Relaxed structures: Hg0.25Cd0.6875Mg0.0625Te/In0.75Al0.25Sb on InSb(110)

Each layer is strained to the substrate's lattice, and an alloy is one quasirandom cell.

A superlattice of the two layers (Al8Cd22Hg8In24Mg2Sb32Te32), relaxed in r2SCAN:
128
Lattice="9.2306 0 0 0 13.054 0 0 0 36.4708" pbc="T T T"
Hg 4.607 0.023 0.924
Hg 0.01 0.005 0.989
Cd 0.019 6.554 1.031
Hg 4.588 6.66 0.952
Te 2.313 11.256 1.066
Te 2.327 4.868 1.218
Te 6.898 4.912 1.197
Te 6.92 11.349 1.181
Te 4.618 1.478 3.403
Te 9.222 1.486 3.446
Cd 6.916 3.129 3.428
Te 0.03 8.072 3.438
Te 4.585 8.078 3.45
Mg 2.308 9.669 3.409
Hg 2.306 3.105 3.47
Cd 6.921 9.657 3.468
Te 6.922 4.779 5.727
Cd 4.617 6.414 5.732
Cd 9.229 6.417 5.734
Te 2.306 11.29 5.676
Cd 4.605 12.938 5.739
Te 2.308 4.786 5.752
Te 6.923 11.319 5.751
Cd 0.009 12.936 5.769
Te 4.613 1.515 8.049
Cd 6.918 3.155 8.046
Te 0.003 8.047 8.049
Te 4.613 8.054 8.039
Cd 2.306 9.693 8.016
Cd 6.924 9.677 8.046
Te 0.001 1.524 8.063
Cd 2.311 3.15 8.055
Te 6.925 4.796 10.35
Te 2.3 4.793 10.351
Hg 4.609 6.433 10.365
Cd 9.228 6.436 10.375
Te 2.308 11.274 10.365
Te 6.922 11.3 10.356
Hg 0.008 12.934 10.37
Hg 4.607 12.938 10.37
Cd 6.917 3.16 12.645
Mg 2.306 9.676 12.647
Cd 6.923 9.661 12.65
Te 4.617 1.517 12.69
Te 9.223 1.523 12.68
Hg 2.307 3.157 12.65
Te 0.031 8.069 12.688
Te 4.585 8.074 12.685
Te 2.31 11.268 14.934
Te 2.309 4.786 14.973
Te 6.922 4.787 14.962
Cd 0.001 6.415 14.988
Cd 4.615 6.416 14.975
Te 6.922 11.297 14.957
Cd 0.011 12.907 14.957
Cd 4.607 12.916 14.985
Te 0.002 1.536 17.254
Te 4.614 1.536 17.298
Cd 2.306 3.212 17.323
Cd 6.926 3.217 17.321
Te 0.001 8.082 17.309
Te 4.614 8.097 17.285
Cd 6.927 9.764 17.335
Cd 2.303 9.776 17.352
Sb 2.311 4.914 19.524
Sb 6.919 4.897 19.543
Sb 2.307 11.447 19.587
Sb 6.924 11.445 19.553
In 4.62 -0.001 19.725
In 9.227 0.007 19.678
In 4.619 6.507 19.666
In 9.226 6.506 19.711
Sb 0.003 1.782 21.87
In 2.329 3.402 21.888
In 6.9 3.405 21.929
Sb 4.616 8.194 21.929
In 2.325 9.866 21.917
In 6.905 9.868 21.878
Sb 4.609 1.701 21.992
Sb 9.229 8.229 21.959
In 0.019 0.057 24.098
Al 4.6 0.072 24.132
Sb 2.308 5.172 24.108
Sb 6.922 5.204 24.14
Al 0.017 6.662 24.132
Al 4.599 6.658 24.124
Sb 6.834 11.606 24.105
Sb 2.398 11.53 24.215
Sb 4.615 1.693 26.266
Sb 0 1.763 26.331
In 2.324 3.375 26.299
In 6.906 3.377 26.31
Sb 0.09 8.305 26.267
Sb 4.528 8.283 26.269
Al 2.324 9.869 26.333
In 6.912 9.856 26.316
Sb 2.31 11.417 28.542
In 0.02 0.063 28.583
In 4.6 0.062 28.59
Sb 2.317 4.982 28.612
Sb 6.916 5.006 28.608
In 0.015 6.639 28.58
In 4.603 6.633 28.574
Sb 6.925 11.491 28.617
Sb 0.008 1.748 30.858
Sb 4.607 1.672 30.938
In 2.324 3.371 30.924
In 6.907 3.38 30.927
Sb 4.617 8.199 30.922
Sb 9.229 8.222 30.934
In 2.32 9.86 30.918
In 6.911 9.865 30.925
In 0.021 0.079 33.12
Al 4.597 0.079 33.101
Sb 2.305 5.176 33.118
Sb 6.928 5.196 33.136
Al 4.603 6.646 33.099
Al 0.016 6.674 33.115
Sb 6.839 11.625 33.137
Sb 2.394 11.543 33.205
Sb 4.61 1.697 35.227
Sb 4.523 8.277 35.217
In 2.322 3.361 35.294
In 6.908 3.358 35.295
Sb 0.103 8.253 35.27
Al 2.305 9.831 35.288
In 6.936 9.787 35.279
Sb 0.004 1.762 35.361
